Relaxed crystal structures

Y2CH (R-3m), relaxed in r2SCAN:
{"group": "R-3m", "cell": {"a": 3.614, "c": 17.202}, "sites": [["Y", "6c", 0, 0, 0.257], ["C", "3a", 0, 0, 0], ["H", "3b", 0, 0, 0.5]]}

Y2CH (P3m1), relaxed in r2SCAN:
{"group": "P3m1", "cell": {"a": 3.652, "c": 6.009}, "sites": [["Y", "1a", 0, 0, 0], ["Y", "1b", "1/3", "2/3", 0.4443], ["C", "1c", "2/3", "1/3", 0.2128], ["H", "1a", 0, 0, 0.6189]]}
